Relaxed structures from a DFT study of ZnCl2 adsorbed on Rh(111) precovered with 11.9 Zn per nm²

They can include metastable forms and reference structures, such as a clean host or a free molecule. Learned potentials proposed many of the starting structures, and made any amorphous part.

A slab (Cl2Rh64Zn13), relaxed in rev-vdW-DF2 with the first 32 atoms held:
79
Lattice="10.7803 0 0 -5.3901 9.336 0 0 0 22.5" pbc="T T F"
Rh 0 1.556 6
Rh 2.695 1.556 6
Rh 5.39 1.556 6
Rh 8.085 1.556 6
Rh -1.347 3.89 6
Rh 1.347 3.89 6
Rh 4.043 3.89 6
Rh 6.738 3.89 6
Rh -2.695 6.224 6
Rh 0 6.224 6
Rh 2.695 6.224 6
Rh 5.39 6.224 6
Rh -4.043 8.558 6
Rh -1.348 8.558 6
Rh 1.348 8.558 6
Rh 4.043 8.558 6
Rh 1.347 0.778 8.2
Rh 4.043 0.778 8.2
Rh 6.738 0.778 8.2
Rh 9.433 0.778 8.2
Rh 0 3.112 8.2
Rh 2.695 3.112 8.2
Rh 5.39 3.112 8.2
Rh 8.085 3.112 8.2
Rh -1.347 5.446 8.2
Rh 1.347 5.446 8.2
Rh 4.043 5.446 8.2
Rh 6.738 5.446 8.2
Rh -2.695 7.78 8.2
Rh 0 7.78 8.2
Rh 2.695 7.78 8.2
Rh 5.39 7.78 8.2
Rh 8.099 0.002 10.381
Rh -1.349 2.337 10.375
Rh 1.347 2.342 10.357
Rh 4.045 2.337 10.373
Rh 6.737 2.334 10.371
Rh 0.003 4.666 10.38
Rh 2.703 4.675 10.384
Rh 5.39 4.665 10.386
Rh 8.081 4.661 10.371
Rh -1.347 7.002 10.366
Rh 1.346 7 10.386
Rh 4.039 6.996 10.385
Rh 6.731 7.005 10.369
Rh -5.387 9.331 10.379
Rh -2.701 9.335 10.379
Rh -0.008 9.335 10.386
Rh 2.682 1.566 12.545
Rh -2.706 6.223 12.515
Rh -0.003 1.572 12.552
Rh 5.405 1.571 12.572
Rh 8.063 1.581 12.583
Rh -1.378 3.906 12.602
Rh 1.355 3.891 12.565
Rh 4.061 3.899 12.612
Rh 6.733 3.876 12.574
Rh -0.029 6.221 12.596
Rh 2.693 6.226 12.636
Rh 5.395 6.218 12.572
Rh -4.049 8.547 12.616
Rh -1.369 8.553 12.609
Rh 1.341 8.575 12.57
Rh 4.045 8.562 12.596
Zn 4.151 2.348 14.643
Zn 6.729 5.46 14.579
Zn 0.004 0.064 14.689
Zn 2.677 0.051 14.684
Zn 5.406 0.064 14.691
Zn 8.055 0.077 14.68
Zn 1.343 2.346 14.707
Zn 9.325 2.404 14.66
Zn 0.003 4.635 14.671
Zn 2.76 4.631 14.718
Zn -1.472 6.95 14.677
Zn 1.271 7.05 14.67
Zn 4.205 7.032 14.67
Cl -2.87 6.092 16.454
Cl 3.927 5.685 16.58

A slab (Cl2Rh64Zn13), relaxed in rev-vdW-DF2 with the first 32 atoms held:
79
Lattice="10.7803 0 0 -5.3901 9.336 0 0 0 22.5" pbc="T T F"
Rh 0 1.556 6
Rh 2.695 1.556 6
Rh 5.39 1.556 6
Rh 8.085 1.556 6
Rh -1.347 3.89 6
Rh 1.347 3.89 6
Rh 4.043 3.89 6
Rh 6.738 3.89 6
Rh -2.695 6.224 6
Rh 0 6.224 6
Rh 2.695 6.224 6
Rh 5.39 6.224 6
Rh -4.043 8.558 6
Rh -1.348 8.558 6
Rh 1.348 8.558 6
Rh 4.043 8.558 6
Rh 1.347 0.778 8.2
Rh 4.043 0.778 8.2
Rh 6.738 0.778 8.2
Rh 9.433 0.778 8.2
Rh 0 3.112 8.2
Rh 2.695 3.112 8.2
Rh 5.39 3.112 8.2
Rh 8.085 3.112 8.2
Rh -1.347 5.446 8.2
Rh 1.347 5.446 8.2
Rh 4.043 5.446 8.2
Rh 6.738 5.446 8.2
Rh -2.695 7.78 8.2
Rh 0 7.78 8.2
Rh 2.695 7.78 8.2
Rh 5.39 7.78 8.2
Rh 0.002 0 10.382
Rh 5.385 0.005 10.376
Rh 8.092 -0.001 10.379
Rh 1.347 2.33 10.36
Rh 4.047 2.34 10.377
Rh 6.737 2.338 10.382
Rh 9.431 2.334 10.373
Rh -2.695 4.669 10.391
Rh -0.005 4.669 10.364
Rh 2.696 4.666 10.383
Rh 5.391 4.666 10.372
Rh -4.04 7.002 10.379
Rh -1.358 6.997 10.376
Rh 1.348 6.998 10.383
Rh 4.047 7.003 10.383
Rh -2.702 9.333 10.371
Rh -0.011 1.582 12.561
Rh 2.687 1.563 12.553
Rh 5.401 1.573 12.595
Rh 8.08 1.561 12.556
Rh -1.361 3.891 12.58
Rh 1.335 3.884 12.555
Rh 4.064 3.904 12.608
Rh 6.724 3.897 12.59
Rh -2.715 6.225 12.62
Rh -0.011 6.226 12.569
Rh 2.699 6.223 12.61
Rh 5.401 6.213 12.56
Rh -4.046 8.551 12.597
Rh -1.362 8.566 12.57
Rh 1.336 8.563 12.57
Rh 4.05 8.558 12.611
Zn 8.204 2.9 14.623
Zn -0.054 4.637 14.642
Zn 2.679 0.002 14.684
Zn 5.396 0.05 14.69
Zn -0.01 0.096 14.658
Zn 8.062 0.098 14.65
Zn 1.323 2.339 14.687
Zn 4.13 2.387 14.666
Zn 2.687 4.623 14.677
Zn 6.773 5.53 14.724
Zn -1.406 6.994 14.66
Zn 1.32 7.013 14.703
Zn 4.07 6.983 14.665
Cl 7.628 3.967 16.517
Cl 5.454 6.593 16.469
